Relaxed point defects in MgBeSe2 (I-42d)

Each is one defect in a periodic cell, named by the atoms that it adds and removes. Nearby atoms may have rearranged, and its site needn't be the most stable one. Unless it was free, the lattice is the bulk crystal's, which may come from another functional.

Be in place of one Se atom (Be13Mg12Se23, charge +3, atomic moments summing to 0.3 μB), relaxed in r2SCAN+rVV10:
48
Lattice="2.8162 -8.4486 -5.3304 2.8162 8.4486 -5.3304 8.4486 -2.8162 5.3304" pbc="T T T"
Mg 5.598 -2.877 -8.078
Be 8.537 -0.323 -7.81
Se 4.148 -4.492 -6.692
Se 6.977 -1.225 -6.671
Se 4.265 1.116 -6.738
Be 5.74 -5.4 -5.601
Mg 8.528 -2.8 -5.392
Be 5.608 -0.009 -5.336
Be 5.478 5.61 -5.252
Be 11.494 -0.201 -5.111
Mg 8.397 2.794 -5.102
Se 12.358 -4.269 -3.999
Se 6.755 -4.238 -4.03
Se 4.456 -1.413 -4.03
Se 10.089 -1.395 -3.987
Se 6.729 1.336 -3.953
Se 4.459 4.142 -4.018
Mg 2.758 -5.677 -2.784
Be 5.533 -5.555 -2.681
Mg 8.582 -5.642 -2.745
Be 11.252 -2.833 -2.674
Be 5.611 -2.727 -2.695
Mg 2.796 0 -2.723
Be 5.603 2.774 -2.66
Be 11.23 2.771 -2.666
Mg 8.362 5.613 -2.719
Mg 8.416 -0.016 -2.612
Se 6.751 -7.078 -1.596
Se 9.802 -9.591 -1.384
Se 4.294 -4.094 -1.432
Se 9.822 -3.948 -1.363
Se 1.459 -1.729 -1.392
Se 7.017 3.928 -1.351
Se 6.999 -1.699 -1.331
Se 4.159 1.639 -1.323
Se 9.862 1.643 -1.341
Mg 10.974 5.334 -0.338
Mg 11.248 -5.584 -0.052
Mg 11.26 -0.065 -0.066
Be 8.415 -2.837 -0.014
Mg 5.617 -0.004 -0.035
Be 8.437 2.769 -0.034
Se 9.59 -7.014 1.271
Se 3.892 -1.403 1.264
Se 9.585 -1.439 1.291
Se 7.308 1.346 1.276
Se 7.297 -4.216 1.371
Be 8.456 -0.043 2.59

Be in place of one Se atom (Be13Mg12Se23, charge +1, atomic moments summing to 0.4 μB), relaxed in r2SCAN+rVV10:
48
Lattice="2.8162 -8.4486 -5.3304 2.8162 8.4486 -5.3304 8.4486 -2.8162 5.3304" pbc="T T T"
Mg 5.821 -0.072 -10.432
Be 8.136 -0.031 -8.217
Mg 5.573 -2.876 -8.034
Se 4.283 1.167 -6.788
Se 6.957 -1.171 -6.71
Se 4.162 -4.479 -6.643
Mg 8.537 -2.732 -5.496
Be 5.571 -0.001 -5.373
Mg 8.359 2.8 -5.255
Be 5.534 5.565 -5.345
Be 5.51 -5.53 -5.244
Be 11.566 -0.24 -5.097
Se 12.368 -4.272 -4.025
Se 6.858 -4.091 -4.048
Se 4.441 -1.384 -4.002
Se 10.095 -1.402 -4.007
Se 6.709 1.361 -3.973
Se 4.443 4.153 -4.018
Mg 3.022 -5.971 -3.136
Be 5.575 -5.645 -2.965
Mg 8.546 -5.584 -2.737
Be 11.282 -2.851 -2.675
Be 5.624 -2.749 -2.68
Mg 8.431 5.602 -2.667
Mg 2.783 0.002 -2.642
Mg 8.388 -0.027 -2.648
Be 5.545 2.77 -2.631
Be 11.218 2.763 -2.648
Se 6.704 -7.106 -1.719
Se 4.236 -4.144 -1.547
Se 1.395 -1.72 -1.352
Se 7.014 3.915 -1.359
Se 9.922 -9.7 -1.284
Se 9.843 -3.943 -1.332
Se 6.982 -1.669 -1.288
Se 9.829 1.613 -1.343
Se 4.09 1.684 -1.221
Mg 11.274 -0.069 -0.082
Mg 11.239 -5.604 -0.005
Be 8.418 -2.828 0.008
Mg 5.552 0.002 0.015
Be 8.43 2.765 -0.016
Se 9.635 -7.076 1.329
Se 7.28 -4.271 1.317
Se 3.863 -1.451 1.288
Se 9.592 -1.426 1.32
Se 7.287 1.346 1.325
Be 8.449 -0.042 2.674

Be in place of one Se atom (Be13Mg12Se23, charge -1, atomic moments summing to 0.4 μB), loosely relaxed in r2SCAN+rVV10:
48
Lattice="2.8162 -8.4486 -5.3304 2.8162 8.4486 -5.3304 8.4486 -2.8162 5.3304" pbc="T T T"
Mg 5.625 -2.752 -8.01
Be 8.233 0.217 -7.567
Se 4.197 -4.439 -6.717
Se 4.287 1.115 -6.677
Se 7.01 -1.244 -6.462
Mg 2.93 -8.254 -5.358
Be 5.489 -5.794 -5.436
Mg 2.875 2.832 -5.419
Be 5.565 -0.046 -5.253
Mg 8.44 -2.911 -5.204
Be 11.349 -0.025 -5.222
Be 5.021 -7.477 -4.143
Se 12.455 -4.17 -4.07
Se 6.687 -4.303 -3.978
Se 6.778 1.418 -3.999
Se 4.471 4.299 -4.044
Se 10.126 -1.454 -3.938
Se 4.405 -1.413 -3.926
Mg 3.385 -6.178 -2.777
Mg 8.427 -0.017 -2.673
Be 5.656 2.896 -2.744
Mg 8.364 -5.662 -2.629
Be 5.583 -2.856 -2.641
Be 11.302 -2.865 -2.641
Mg 2.756 0.068 -2.635
Se 4.245 1.771 -1.462
Se 9.821 -9.549 -1.419
Se 1.336 -1.652 -1.406
Se 9.832 1.667 -1.367
Se 7.054 4.073 -1.412
Se 4.18 -4.008 -1.329
Se 9.843 -4.004 -1.316
Se 6.987 -1.654 -1.315
Se 7.104 -7.3 -1.128
Be 2.734 -2.756 -0.091
Mg 5.568 0.108 -0.078
Be 8.459 2.892 -0.058
Mg 5.631 -5.589 0.034
Be 8.438 -2.807 -0.009
Mg 11.227 -5.689 0.061
Se 3.677 -1.066 1.247
Se 9.597 -1.345 1.273
Se 7.249 1.49 1.269
Se 7.283 -4.18 1.354
Se 9.751 -7.2 1.468
Mg 5.518 -2.637 2.54
Be 8.473 -5.701 2.619
Be 8.42 0.076 2.602

Be in place of one Se atom (Be13Mg12Se23, charge -3, atomic moments summing to 0.4 μB), loosely relaxed in r2SCAN+rVV10:
48
Lattice="2.8162 -8.4486 -5.3304 2.8162 8.4486 -5.3304 8.4486 -2.8162 5.3304" pbc="T T T"
Mg 5.643 -2.781 -8.039
Be 8.491 -0.051 -7.911
Se 4.183 -4.429 -6.752
Se 7.051 -1.241 -6.564
Se 4.239 1.146 -6.638
Be 5.494 -5.751 -5.408
Mg 2.836 -2.872 -5.267
Be 5.626 -0.03 -5.308
Mg 8.478 -2.878 -5.248
Be 11.438 -0.123 -5.213
Mg 3.264 -8.077 -5.031
Se 12.466 -4.185 -4.053
Se 6.873 1.42 -4.114
Se 4.458 4.228 -4.074
Se 4.475 -1.408 -3.974
Se 6.78 -4.261 -3.942
Se 10.146 -1.45 -3.912
Be 4.967 -6.899 -3.712
Mg 2.984 -5.819 -2.87
Be 5.708 2.846 -2.801
Mg 2.78 0.025 -2.691
Be 11.328 -2.877 -2.636
Be 5.661 -2.784 -2.589
Mg 8.387 -0.031 -2.63
Mg 8.462 -5.597 -2.516
Se 4.222 1.775 -1.565
Se 4.134 -3.902 -1.392
Se 7.06 3.979 -1.361
Se 9.978 -9.707 -1.288
Se 7.317 -7.521 -1.263
Se 9.916 -3.972 -1.261
Se 1.357 -1.564 -1.299
Se 6.976 -1.609 -1.262
Se 9.823 1.67 -1.326
Mg 5.276 -6.121 -0.912
Be 2.793 -2.784 -0.041
Be 8.355 -2.829 -0.031
Mg 11.238 -0.021 -0.034
Be 8.39 2.809 0.035
Mg 4.45 0.746 0.733
Se 7.254 -4.382 1.16
Se 9.534 -1.39 1.297
Se 7.114 1.407 1.292
Se 9.653 -7.078 1.441
Se 3.978 -1.618 1.426
Be 8.415 -5.59 2.638
Mg 5.798 -2.913 2.607
Be 8.342 0.032 2.631

One interstitial Be atom (Be25Mg24Se48, charge +2), loosely relaxed in r2SCAN+rVV10:
97
Lattice="-8.4486 -8.4486 -5.3304 8.4486 -8.4486 -5.3304 5.6324 -5.6324 10.6608" pbc="T T T"
Se 1.668 -15.443 -9.357
Mg -0.024 -14.067 -8.011
Se 1.464 -17.994 -6.66
Se -4.199 -12.401 -6.656
Se 1.398 -12.391 -6.702
Be -0.006 -16.887 -5.338
Mg -2.795 -14.08 -5.337
Mg 2.644 -14.061 -5.318
Be -5.586 -11.254 -5.334
Be -0.008 -11.258 -5.346
Be 5.613 -11.204 -5.307
Se -1.103 -7.056 -4.058
Se 4.496 -18.284 -4.012
Se 1.126 -15.513 -3.967
Se -1.133 -12.666 -4.006
Se 4.462 -12.722 -3.975
Se 1.156 -9.851 -4.025
Se 6.805 -9.87 -4.005
Se -4.445 -9.805 -4.001
Se 4.509 -7.044 -4.019
Mg -2.814 -5.633 -2.92
Be -5.714 -8.461 -2.779
Mg 2.828 -16.897 -2.659
Be -0.016 -14.077 -2.656
Mg -2.799 -11.265 -2.68
Be 0.018 -8.444 -2.688
Be 5.649 -8.44 -2.683
Mg 2.879 -5.628 -2.671
Mg 2.736 -11.214 -2.605
Mg 8.485 -11.23 -2.646
Be 5.644 -14.074 -2.509
Se 4.256 -9.614 -1.363
Se 1.449 -7.309 -1.373
Se 4.242 -20.843 -1.347
Se -1.409 -15.233 -1.333
Se 4.234 -15.244 -1.304
Se 1.415 -12.946 -1.335
Se 7.07 -12.901 -1.319
Se -1.392 -9.585 -1.346
Se 7.052 -7.299 -1.348
Se -4.122 -7.135 -1.249
Se -1.539 -4.172 -1.21
Mg 5.62 -22.504 -0.019
Be 2.831 -19.702 -0.014
Mg 0.037 -16.893 -0.039
Mg 5.656 -16.899 0.034
Be -2.799 -14.069 -0.018
Be 2.818 -14.077 0.024
Be 8.476 -14.073 0.01
Mg -5.604 -11.266 -0.018
Mg 0.001 -11.279 -0.005
Mg 5.635 -11.257 0.024
Be -2.779 -8.515 0.002
Be 2.851 -8.455 -0.026
Be -2.799 -5.61 -0.026
Mg 0.193 -5.642 0.02
Se 3.966 -18.298 1.32
Se 1.666 -15.488 1.332
Se 7.322 -15.469 1.33
Se -1.664 -12.672 1.324
Se 3.976 -12.675 1.33
Se 9.633 -12.668 1.316
Se 1.687 -9.861 1.289
Se 7.322 -9.858 1.314
Se -1.645 -6.99 1.339
Se 3.981 -7.043 1.308
Se 1.718 -4.17 1.36
Be -2.803 -11.26 2.644
Be 2.831 -11.262 2.642
Be 8.477 -11.258 2.643
Mg 5.656 -8.444 2.637
Be 2.827 -16.891 2.652
Be 8.459 -16.876 2.652
Mg 0.011 -14.071 2.657
Mg 5.649 -14.073 2.663
Mg 11.279 -14.061 2.677
Mg 0.103 -8.49 2.697
Be 2.861 -5.628 2.652
Se 4.24 -15.751 3.972
Se 9.873 -15.75 3.999
Se 1.414 -12.392 3.979
Se 7.07 -12.406 3.968
Se -1.412 -10.079 3.959
Se 4.241 -10.109 3.967
Se 9.879 -10.118 3.978
Se 1.423 -6.755 3.971
Se 4.249 -4.477 3.985
Mg 2.843 -14.072 5.262
Mg 8.46 -14.061 5.321
Be 5.653 -11.263 5.266
Be 0.006 -11.231 5.276
Mg 2.84 -8.433 5.27
Se 6.82 -9.879 6.642
Se 1.139 -9.805 6.602
Se 4.481 -7.047 6.659
Be 5.874 -8.297 7.78
Se 7.034 -7.304 9.34

Se in place of one Be atom (Be23Mg24Se49, charge +2), relaxed in r2SCAN+rVV10:
96
Lattice="-8.4486 -8.4486 -5.3304 8.4486 -8.4486 -5.3304 5.6324 -5.6324 10.6608" pbc="T T T"
Se 1.681 -15.499 -9.362
Mg 0.091 -13.967 -8.126
Se 1.563 -18.225 -6.884
Se -4.245 -12.405 -6.693
Se 1.41 -12.404 -6.648
Mg 2.919 -14.006 -5.398
Be 5.638 -11.269 -5.354
Mg -2.899 -13.995 -5.273
Be -0.007 -11.261 -5.325
Mg 2.802 -8.483 -5.34
Se 4.499 -18.311 -4.019
Se -1.149 -12.683 -3.992
Se 4.502 -12.644 -3.98
Se -4.458 -9.883 -4.029
Se 1.139 -9.865 -4
Se 6.779 -9.837 -4.035
Se -1.148 -7.051 -3.99
Se 4.455 -7.023 -4.014
Se 1.34 -15.332 -3.788
Mg 8.364 -11.381 -2.8
Be 5.53 -8.518 -2.77
Be -5.522 -8.384 -2.776
Be 5.637 -14.088 -2.672
Mg 2.801 -11.257 -2.677
Be -0.001 -8.454 -2.666
Mg -2.799 -5.624 -2.684
Mg 2.779 -5.633 -2.656
Be -0.059 -13.987 -2.563
Mg -2.799 -11.255 -2.645
Mg 2.932 -16.991 -2.55
Se 6.89 -7.119 -1.55
Se 4.215 -20.858 -1.351
Se -1.388 -15.229 -1.302
Se 4.237 -15.21 -1.312
Se 1.416 -12.904 -1.297
Se 7.042 -12.944 -1.325
Se -1.399 -9.593 -1.328
Se 4.233 -9.604 -1.335
Se -4.216 -7.306 -1.345
Se 1.41 -7.321 -1.336
Se -1.405 -3.972 -1.333
Mg 5.538 -11.356 -0.05
Be 2.828 -19.722 -0.008
Mg 5.665 -16.876 -0.005
Be -2.814 -14.081 0.02
Be 2.808 -14.092 0.023
Be 8.454 -14.097 0.003
Mg -0.013 -11.238 0.039
Be 2.804 -8.455 -0.006
Be -2.796 -8.446 -0.005
Se 8.449 -8.449 0
Mg -0.008 -5.665 -0.028
Be 2.8 -2.817 -0.029
Se 3.954 -18.276 1.298
Se 1.664 -15.492 1.336
Se 7.312 -15.483 1.341
Se -1.671 -12.675 1.34
Se 9.599 -12.675 1.335
Se 1.676 -9.847 1.337
Se -1.668 -7.043 1.336
Se 3.957 -7.049 1.324
Se 1.681 -4.255 1.296
Se 3.94 -12.695 1.363
Se 7.109 -10.014 1.55
Be 2.814 -16.887 2.664
Be 8.453 -16.894 2.664
Mg -0.001 -14.082 2.668
Mg 5.619 -14.112 2.661
Mg 11.273 -14.101 2.67
Be -2.804 -11.264 2.668
Be 2.796 -11.264 2.67
Mg 0.004 -8.447 2.664
Be 2.803 -5.646 2.666
Be 8.504 -11.37 2.76
Mg 5.516 -8.37 2.804
Se 4.221 -15.766 4.004
Se 9.857 -15.758 3.995
Se 1.403 -12.416 3.992
Se 7.007 -12.439 4.013
Se -1.404 -10.109 3.994
Se 4.19 -10.136 4.032
Se 9.838 -10.127 4.019
Se 1.407 -6.786 4.002
Se 4.249 -4.513 3.97
Mg -2.814 -14.07 5.282
Mg 2.837 -14.066 5.306
Be 0.014 -11.254 5.308
Be 5.616 -11.268 5.355
Mg 8.444 -8.457 5.377
Mg 2.785 -8.449 5.363
Mg 2.898 -2.915 5.381
Se 1.134 -9.868 6.677
Se 6.763 -9.86 6.666
Se 4.481 -7.044 6.657
Be 5.624 -8.45 7.995
Se 7.031 -7.3 9.319
